Relaxed point defects in SbBiS3 (Pnma)

Each is one defect in a periodic cell, named by the atoms that it adds and removes. Nearby atoms may have rearranged, and its site needn't be the most stable one. Unless it was free, the lattice is the bulk crystal's, which may come from another functional.

S in place of one Sb atom (Bi12S37Sb11, charge +1), relaxed in r2SCAN+rVV10:
60
Lattice="0 0 11.1351 11.5012 0 0 0 11.7036 0" pbc="T T T"
Bi 7.552 2.917 0.279
Bi 7.564 6.832 0.266
Bi 7.558 10.748 0.277
S 1.342 6.814 0.737
S 1.429 2.561 0.768
S 1.434 11.032 0.78
S 5.213 2.919 1.433
S 5.206 6.832 1.412
S 5.218 10.742 1.437
S 0.981 0.952 1.974
S 8.24 0.984 2.138
S 8.219 4.885 2.127
S 8.226 8.778 2.124
Sb 0.326 4.913 2.17
Sb 0.33 8.716 2.16
S 2.506 0.96 3.406
S 2.46 4.825 3.433
S 2.459 8.807 3.432
Sb 6.155 0.997 3.51
Sb 6.161 4.9 3.566
Sb 6.167 8.799 3.561
S 11.044 6.806 3.98
S 10.937 2.946 4.14
S 10.932 10.709 4.147
S 7.155 2.957 4.903
S 7.177 6.85 4.908
S 7.161 10.749 4.899
Bi 1.896 6.824 5.283
Bi 1.733 2.97 5.374
Bi 1.733 10.674 5.366
Bi 9.671 0.975 5.71
Bi 9.655 4.84 5.869
Bi 9.649 8.807 5.868
S 4.261 0.954 6.192
S 4.304 4.883 6.215
S 4.303 8.733 6.214
S 0.476 0.973 6.975
S 0.547 4.913 6.959
S 0.542 8.733 6.954
Sb 5.29 2.892 7.557
Sb 5.354 6.81 7.559
Sb 5.287 10.724 7.553
S 9.026 2.935 7.66
S 9.083 6.832 7.74
S 9.037 10.723 7.653
S 3.231 2.933 8.991
S 3.289 6.826 9.01
S 3.231 10.718 8.988
Sb 11.052 2.903 9.114
Sb 11.065 10.782 9.105
Sb 11.119 6.844 9.211
S 6.314 0.975 9.632
S 6.277 4.866 9.687
S 6.282 8.79 9.687
S 10.031 0.982 10.424
S 10.101 4.863 10.492
S 10.114 8.835 10.489
Bi 3.957 0.974 10.807
Bi 3.962 4.889 10.861
Bi 3.967 8.763 10.852

Bi in place of one S atom (Bi13S35Sb12, charge -1), loosely relaxed in r2SCAN+rVV10:
60
Lattice="0 0 11.1351 11.5012 0 0 0 11.7036 0" pbc="T T T"
Bi 7.633 2.956 0.251
Bi 7.573 6.83 0.274
Bi 7.628 10.698 0.252
S 1.353 2.949 0.614
S 1.355 10.646 0.62
S 1.393 6.796 0.653
S 5.261 2.912 1.432
S 5.215 6.824 1.438
S 5.253 10.748 1.429
Sb 0.309 0.955 1.965
Sb 0.339 4.87 1.966
Sb 0.341 8.743 1.969
S 8.318 0.975 2.11
S 8.209 4.884 2.155
S 8.197 8.779 2.152
Bi 2.884 0.97 3.274
S 2.395 4.923 3.428
S 2.399 8.717 3.43
Sb 6.28 1 3.532
Sb 6.131 4.891 3.565
Sb 6.12 8.806 3.569
S 10.977 2.949 4.166
S 10.89 6.824 4.16
S 10.983 10.703 4.16
S 7.188 2.977 4.906
S 7.14 6.854 4.901
S 7.182 10.71 4.912
Bi 1.859 2.936 5.278
Bi 1.726 6.825 5.292
Bi 1.865 10.711 5.283
Bi 9.767 0.978 5.853
Bi 9.645 4.872 5.868
Bi 9.644 8.791 5.854
S 4.343 4.851 6.231
S 4.317 8.754 6.243
S 4.405 0.949 6.287
S 0.574 0.963 7.023
S 0.421 4.986 7.131
S 0.426 8.69 7.115
Sb 5.393 2.911 7.602
Sb 5.336 6.796 7.559
Sb 5.388 10.69 7.586
S 9.038 2.909 7.699
S 8.918 6.838 7.721
S 9.034 10.755 7.696
S 3.312 2.937 8.999
S 3.278 6.821 9.015
Sb 11.058 6.843 9.006
S 3.312 10.714 9.006
Sb 11.101 2.955 9.146
Sb 11.094 10.73 9.135
S 6.331 0.982 9.685
S 6.299 4.882 9.721
S 6.304 8.764 9.727
S 10.048 0.995 10.419
S 10.015 4.842 10.474
S 10.001 8.856 10.478
Bi 3.993 0.975 10.84
Bi 3.948 4.875 10.88
Bi 3.952 8.78 10.876
